Relaxed point defects in BeGaPSe (R3m)

Each is one defect in a periodic cell, named by the atoms that it adds and removes. Nearby atoms may have rearranged, and its site needn't be the most stable one. Unless it was free, the lattice is the bulk crystal's, which may come from another functional.

Ga in place of one Se atom (Be12Ga13P12Se11, charge +2, atomic moments summing to 0.5 μB), loosely relaxed in r2SCAN+rVV10:
48
Lattice="-7.5351 2.1752 -6.1171 -1.8838 -7.6132 -6.1171 -9.4189 1.0876 6.1171" pbc="T T T"
P -9.338 -5.395 -10.1
Ga -9.432 -3.225 -9.274
Se -3.816 -6.516 -6.828
Se -13.177 -3.272 -6.801
Se -9.422 -3.276 -6.814
Se -5.67 -3.276 -6.801
Se -7.55 -0.052 -6.83
Be -11.272 -4.365 -6.08
Be -7.548 -4.359 -6.083
Be -3.784 -4.334 -6.065
Be -13.192 -1.093 -6.071
Be -9.458 -1.124 -6.088
Be -5.644 -1.113 -6.065
Be -14.839 -4.558 -6.049
Be -7.975 1.918 -5.989
P -15.071 -4.34 -3.937
P -11.307 -4.321 -3.898
P -7.503 -4.336 -3.896
P -3.771 -4.341 -3.934
P -16.942 -1.098 -3.936
P -13.18 -1.083 -3.936
P -9.403 -1.08 -3.949
P -5.646 -1.098 -3.934
P -11.283 2.181 -3.949
Ga -9.405 -5.428 -3.337
Ga -13.169 -5.465 -3.181
Ga -5.626 -5.453 -3.152
Ga -3.764 -2.172 -3.155
Ga -11.289 -2.133 -3.155
Ga -13.143 1.081 -3.157
Ga -9.403 1.093 -3.183
Ga -5.622 1.053 -3.154
Ga -15.043 -2.163 -3.142
Ga -7.534 -2.152 -3.149
Se -7.536 -2.165 -0.682
Se -3.783 -2.187 -0.696
Se -11.35 -2.135 -0.697
Se -13.174 1.022 -0.698
Se -9.398 1.098 -0.705
Se -5.662 1.089 -0.694
Ga -9.306 -5.375 -0.153
Be -11.296 0.002 0.01
Be -7.53 0.032 0.037
Be -3.816 -0.02 0.03
Be -9.479 -2.963 0.069
P -11.305 -0.003 2.151
P -7.512 -0.015 2.218
Ga -9.43 -1.061 2.933

Ga in place of one Se atom (Be12Ga13P12Se11, charge -2, atomic moments summing to 0.5 μB), loosely relaxed in r2SCAN+rVV10:
48
Lattice="-7.5351 2.1752 -6.1171 -1.8838 -7.6132 -6.1171 -9.4189 1.0876 6.1171" pbc="T T T"
P -9.42 -5.442 -10.01
Ga -9.393 -3.241 -9.311
Se -5.654 -3.267 -6.855
Se -3.759 -6.544 -6.772
Se -13.2 -3.284 -6.832
Se -9.419 -3.263 -6.831
Se -7.545 0.011 -6.771
Be -15.087 -4.441 -6.074
Be -11.325 -4.344 -6.096
Be -7.521 -4.345 -6.106
Be -3.762 -4.35 -6.097
Be -13.212 -1.105 -6.106
Be -9.41 -1.096 -6.082
Be -5.646 -1.087 -6.097
Be -7.55 2.162 -5.995
P -11.262 -4.381 -3.978
P -7.55 -4.36 -3.988
P -3.766 -4.349 -3.954
P -13.18 -1.084 -3.968
P -5.646 -1.09 -3.953
P -15.017 -4.383 -3.94
P -9.424 -1.094 -3.937
P -16.95 -1.029 -3.94
P -11.309 2.172 -3.936
Ga -5.672 -5.419 -3.182
Ga -15.076 -2.184 -3.238
Ga -11.314 -2.22 -3.187
Ga -7.529 -2.204 -3.181
Ga -3.755 -2.171 -3.175
Ga -13.228 1.1 -3.184
Ga -5.618 1.095 -3.192
Ga -13.138 -5.424 -3.14
Ga -9.425 1.083 -3.141
Ga -9.382 -5.419 -2.911
Se -11.333 -2.153 -0.707
Se -7.555 -2.177 -0.714
Se -3.773 -2.181 -0.697
Se -13.181 1.047 -0.706
Se -9.444 1.071 -0.683
Se -5.648 1.083 -0.713
Ga -9.369 -5.406 -0.526
Be -9.501 -3.23 0.044
Be -11.332 -0.02 0.035
Be -7.539 -0.026 0.022
Be -3.767 0.008 0.036
P -7.539 0.047 2.139
P -11.29 0.003 2.187
Ga -9.378 -1.058 2.98

Ga in place of one P atom (Be12Ga13P11Se12, charge -2), loosely relaxed in r2SCAN+rVV10:
48
Lattice="-7.5351 2.1752 -6.1171 -1.8838 -7.6132 -6.1171 -9.4189 1.0876 6.1171" pbc="T T T"
Ga -9.447 -5.451 -10.206
Ga -9.364 -3.344 -9.281
Se -3.79 -6.529 -6.86
Se -7.548 -0.02 -6.859
Se -13.176 -3.268 -6.815
Se -5.643 -3.259 -6.819
Se -9.411 -3.241 -6.764
Be -11.283 -4.355 -6.066
Be -3.762 -4.37 -6.058
Be -15.074 -4.345 -6.089
Be -7.524 -4.346 -6.07
Be -13.183 -1.087 -6.076
Be -5.663 -1.075 -6.059
Be -9.427 -1.092 -6.041
P -15.045 -4.355 -3.959
P -16.941 -1.067 -3.96
P -11.294 -4.374 -3.933
P -3.717 -4.365 -3.918
P -7.477 -4.316 -3.943
P -13.186 -1.085 -3.933
P -9.457 -1.09 -3.903
P -5.638 -1.04 -3.919
P -11.323 2.144 -3.906
Ga -5.606 -5.454 -3.193
Ga -13.196 -5.445 -3.189
Ga -9.361 -5.403 -3.197
Ga -15.074 -2.18 -3.196
Ga -11.308 -2.203 -3.174
Ga -3.821 -2.207 -3.185
Ga -7.526 -2.127 -3.189
Ga -13.212 1.1 -3.175
Ga -5.699 1.173 -3.169
Ga -9.383 1.11 -3.137
Se -9.407 -5.434 -0.755
Se -11.31 -2.183 -0.695
Se -7.533 -2.165 -0.695
Se -3.779 -2.183 -0.691
Se -13.196 1.083 -0.695
Se -5.628 1.081 -0.651
Se -9.446 1.071 -0.633
Be -9.414 -3.27 0.028
Be -11.307 -0.004 0.066
Be -7.528 0.019 0.051
Be -3.775 -0.008 0.073
P -11.338 -0.022 2.193
P -7.552 0.02 2.184
Ga -9.428 -1.096 2.928
Be -9.422 1.086 5.994

Ga in place of one P atom (Be12Ga13P11Se12, charge -1, atomic moments summing to 0.6 μB), loosely relaxed in r2SCAN+rVV10:
48
Lattice="-7.5351 2.1752 -6.1171 -1.8838 -7.6132 -6.1171 -9.4189 1.0876 6.1171" pbc="T T T"
Ga -9.434 -5.449 -9.991
Ga -9.378 -3.225 -9.345
Se -3.774 -6.539 -6.792
Se -13.17 -3.265 -6.819
Se -9.412 -3.259 -6.823
Se -5.651 -3.264 -6.82
Se -7.549 0.001 -6.794
Be -15.039 -4.356 -6.07
Be -11.276 -4.371 -6.096
Be -7.536 -4.352 -6.083
Be -3.764 -4.341 -6.063
Be -13.186 -1.086 -6.082
Be -9.443 -1.121 -6.061
Be -5.641 -1.09 -6.064
P -14.991 -4.358 -3.938
P -11.277 -4.386 -3.94
P -7.493 -4.328 -3.935
P -3.757 -4.34 -3.933
P -13.195 -1.092 -3.936
P -9.479 -1.136 -3.928
P -5.636 -1.09 -3.934
P -16.918 -1.018 -3.938
P -11.375 2.147 -3.927
Ga -13.146 -5.459 -3.162
Ga -5.62 -5.461 -3.178
Ga -9.366 -5.408 -3.162
Ga -15.076 -2.182 -3.179
Ga -11.333 -2.218 -3.172
Ga -3.797 -2.197 -3.172
Ga -7.542 -2.139 -3.179
Ga -13.242 1.086 -3.173
Ga -9.461 1.061 -3.242
Ga -5.597 1.098 -3.232
Se -9.399 -5.428 -0.683
Se -11.309 -2.18 -0.695
Se -7.53 -2.16 -0.703
Se -3.775 -2.18 -0.694
Se -13.194 1.085 -0.696
Se -9.441 1.074 -0.698
Se -5.644 1.091 -0.709
Be -9.409 -3.234 0.047
Be -11.296 0.005 0.044
Be -7.539 0.034 0.019
Be -3.809 -0.004 0.057
P -11.327 -0.016 2.192
P -7.555 0.042 2.174
Ga -9.415 -1.046 2.953
Be -9.422 1.085 6.014

Ga in place of one Be atom (Be11Ga13P12Se12, charge +1), loosely relaxed in r2SCAN+rVV10:
48
Lattice="-7.5351 2.1752 -6.1171 -1.8838 -7.6132 -6.1171 -9.4189 1.0876 6.1171" pbc="T T T"
Ga -9.43 -5.438 -12.178
P -9.42 -5.435 -9.893
Ga -9.421 -3.205 -9.247
Se -3.876 -6.459 -6.854
Se -7.533 -0.12 -6.854
Se -13.18 -3.261 -6.812
Se -9.427 -3.266 -6.792
Se -5.656 -3.264 -6.816
Be -15.031 -4.363 -6.086
Be -11.309 -4.352 -6.087
Be -7.53 -4.345 -6.082
Be -3.767 -4.302 -6.071
Be -13.19 -1.087 -6.082
Be -9.458 -1.113 -6.059
Be -5.611 -1.109 -6.073
P -15.079 -4.339 -3.951
P -16.949 -1.098 -3.95
P -11.302 -4.337 -3.947
P -7.522 -4.341 -3.947
P -3.772 -4.345 -3.934
P -13.186 -1.086 -3.943
P -9.418 -1.088 -3.925
P -5.653 -1.091 -3.937
P -11.305 2.18 -3.926
Ga -13.185 -5.432 -3.228
Ga -9.413 -5.433 -3.235
Ga -5.651 -5.434 -3.156
Ga -15.06 -2.168 -3.164
Ga -11.307 -2.168 -3.161
Ga -7.534 -2.173 -3.157
Ga -3.772 -2.174 -3.15
Ga -13.185 1.083 -3.163
Ga -9.464 1.065 -3.119
Ga -5.607 1.06 -3.131
Se -9.33 -5.385 -0.75
Se -11.305 -2.172 -0.694
Se -7.532 -2.168 -0.696
Se -3.773 -2.177 -0.687
Se -13.187 1.087 -0.696
Se -9.437 1.079 -0.67
Se -5.66 1.086 -0.675
Be -9.413 -3.222 0.031
Be -11.312 -0.003 0.041
Be -7.541 -0.003 0.03
Be -3.813 -0.019 0.058
P -11.315 -0.005 2.182
P -7.526 -0.004 2.17
Ga -9.416 -1.087 2.888

Se in place of one P atom (Be25Ga25P24Se26, charge +1), relaxed in r2SCAN+rVV10:
100
Lattice="-9.4189 -5.438 6.1171 0 10.876 6.1171 -9.4189 5.438 -6.1171" pbc="T T T"
Se -9.414 5.44 -3.907
Ga -11.437 4.271 -3.107
Ga -7.396 4.266 -3.104
Ga -9.421 7.774 -3.107
Se -16.955 1.086 -0.694
Se -13.187 1.084 -0.692
Se -9.42 1.08 -0.684
Se -5.652 1.083 -0.692
Se -1.884 1.086 -0.696
Se -11.303 4.348 -0.676
Se -7.536 4.349 -0.675
Se -15.073 4.35 -0.691
Se -3.767 4.352 -0.692
Se -13.193 7.615 -0.684
Se -9.419 7.613 -0.677
Se -5.648 7.615 -0.686
Se -11.306 10.876 -0.692
Se -7.533 10.874 -0.693
Se -9.419 14.138 -0.695
Be -15.069 -0.007 0.025
Be -11.306 -0.008 0.039
Be -7.533 -0.007 0.039
Be -3.769 -0.007 0.026
Be -9.419 3.245 0.044
Be -16.96 3.267 0.025
Be -13.2 3.254 0.042
Be -5.638 3.254 0.041
Be -1.88 3.267 0.023
Be -15.078 6.526 0.039
Be -11.317 6.534 0.043
Be -7.521 6.534 0.045
Be -3.762 6.527 0.039
Be -13.191 9.793 0.039
Be -9.419 9.804 0.041
Be -5.647 9.792 0.04
Be -11.309 13.053 0.025
Be -7.529 13.052 0.023
P -15.053 0.017 2.172
P -11.3 0.002 2.182
P -7.539 0.002 2.181
P -3.786 0.016 2.172
P -16.93 3.27 2.171
P -13.182 3.265 2.183
P -9.42 3.263 2.184
P -5.655 3.264 2.182
P -1.91 3.271 2.17
P -15.067 6.527 2.182
P -11.303 6.524 2.183
P -7.536 6.524 2.185
P -3.771 6.527 2.182
P -13.187 9.784 2.182
P -9.419 9.782 2.182
P -5.652 9.784 2.182
P -11.296 13.026 2.172
P -7.543 13.023 2.17
Ga -13.171 -1.091 2.958
Ga -9.419 -1.088 2.958
Ga -5.669 -1.091 2.959
Ga -15.056 2.184 2.978
Ga -11.301 2.174 2.966
Ga -7.537 2.174 2.964
Ga -3.783 2.183 2.979
Ga -13.187 5.44 2.965
Ga -9.42 5.437 2.964
Ga -5.651 5.439 2.965
Ga -16.95 5.454 2.958
Ga -1.889 5.454 2.959
Ga -15.071 8.701 2.959
Ga -11.305 8.698 2.964
Ga -7.533 8.699 2.965
Ga -3.767 8.701 2.958
Ga -9.42 11.944 2.979
Ga -13.198 11.951 2.959
Ga -5.641 11.952 2.959
Se -9.42 -1.086 5.425
Se -11.302 2.174 5.43
Se -7.537 2.175 5.428
Se -13.186 5.438 5.429
Se -9.42 5.436 5.428
Se -5.653 5.438 5.429
Se -15.068 8.698 5.426
Se -11.303 8.697 5.428
Se -7.535 8.697 5.429
Se -3.769 8.699 5.426
Be -9.419 1.09 6.153
Be -11.302 4.35 6.153
Be -7.536 4.351 6.153
Be -13.184 7.611 6.153
Be -9.419 7.611 6.153
Be -5.653 7.612 6.153
P -9.42 1.087 8.297
P -11.305 4.349 8.298
P -7.532 4.349 8.297
P -13.189 7.614 8.297
P -9.418 7.617 8.297
P -5.649 7.614 8.297
Ga -9.418 3.266 9.059
Ga -11.301 6.525 9.058
Ga -7.537 6.525 9.059
Be -9.419 5.438 12.175

P in place of one Se atom (Be25Ga25P26Se24, charge -1), relaxed in r2SCAN+rVV10:
100
Lattice="-9.4189 -5.438 6.1171 0 10.876 6.1171 -9.4189 5.438 -6.1171" pbc="T T T"
Be -9.419 5.438 -6.08
P -9.42 5.438 -3.935
Ga -11.307 4.349 -3.161
Ga -7.532 4.348 -3.162
Ga -9.42 7.617 -3.162
Se -16.956 1.087 -0.694
Se -13.186 1.085 -0.694
Se -9.42 1.087 -0.692
Se -5.651 1.086 -0.694
Se -1.883 1.087 -0.695
Se -15.072 4.351 -0.694
Se -11.302 4.351 -0.694
Se -7.537 4.35 -0.695
Se -3.768 4.351 -0.693
Se -13.187 7.613 -0.692
Se -9.42 7.61 -0.695
Se -5.652 7.613 -0.692
Se -11.304 10.877 -0.694
Se -7.535 10.875 -0.693
Se -9.419 14.14 -0.696
Be -15.072 -0.001 0.034
Be -11.302 -0.018 0.03
Be -7.536 -0.016 0.031
Be -3.766 -0.001 0.034
Be -16.956 3.263 0.034
Be -13.188 3.263 0.036
Be -5.652 3.263 0.036
Be -1.882 3.263 0.033
Be -15.086 6.536 0.029
Be -7.537 6.524 0.05
Be -3.753 6.536 0.03
Be -13.2 9.796 0.031
Be -9.42 9.788 0.037
Be -5.636 9.796 0.031
Be -11.303 13.054 0.034
Be -7.535 13.053 0.033
Be -9.419 3.265 0.05
Be -11.301 6.524 0.051
P -15.068 0.001 2.18
P -11.3 0.004 2.175
P -7.538 0.005 2.176
P -3.77 0.002 2.179
P -16.953 3.266 2.18
P -13.182 3.266 2.179
P -9.421 3.3 2.185
P -5.656 3.267 2.18
P -1.886 3.266 2.178
P -15.067 6.528 2.175
P -11.273 6.506 2.186
P -7.566 6.508 2.185
P -3.772 6.528 2.176
P -13.185 9.785 2.177
P -9.418 9.782 2.18
P -5.654 9.785 2.176
P -11.303 13.049 2.18
P -7.535 13.049 2.178
Ga -9.419 -1.1 2.944
Ga -15.082 8.709 2.944
Ga -3.756 8.709 2.944
Ga -13.179 -1.088 2.952
Ga -5.659 -1.088 2.951
Ga -15.063 2.18 2.956
Ga -11.284 2.184 2.957
Ga -7.556 2.186 2.956
Ga -3.776 2.181 2.956
Ga -16.952 5.447 2.951
Ga -1.885 5.447 2.95
Ga -13.172 5.452 2.957
Ga -5.669 5.452 2.958
Ga -11.305 8.678 2.957
Ga -7.532 8.678 2.959
Ga -13.192 11.959 2.951
Ga -9.419 11.953 2.956
Ga -5.646 11.959 2.951
Ga -9.419 5.439 3.151
Se -9.419 -1.089 5.422
Se -11.298 2.18 5.422
Se -7.54 2.18 5.42
Se -13.181 5.439 5.422
Se -5.656 5.439 5.423
Se -15.071 8.701 5.422
Se -11.301 8.693 5.421
Se -7.536 8.695 5.423
Se -3.766 8.702 5.421
P -9.419 5.437 5.46
Be -9.418 1.096 6.143
Be -11.196 4.414 6.118
Be -7.641 4.415 6.117
Be -9.419 7.489 6.118
Be -13.18 7.61 6.144
Be -5.657 7.611 6.143
P -9.418 1.094 8.293
P -11.301 4.354 8.281
P -7.536 4.354 8.279
P -13.183 7.613 8.294
P -9.418 7.613 8.279
P -5.655 7.613 8.293
Ga -9.418 3.28 9.059
Ga -11.29 6.521 9.06
Ga -7.547 6.521 9.06
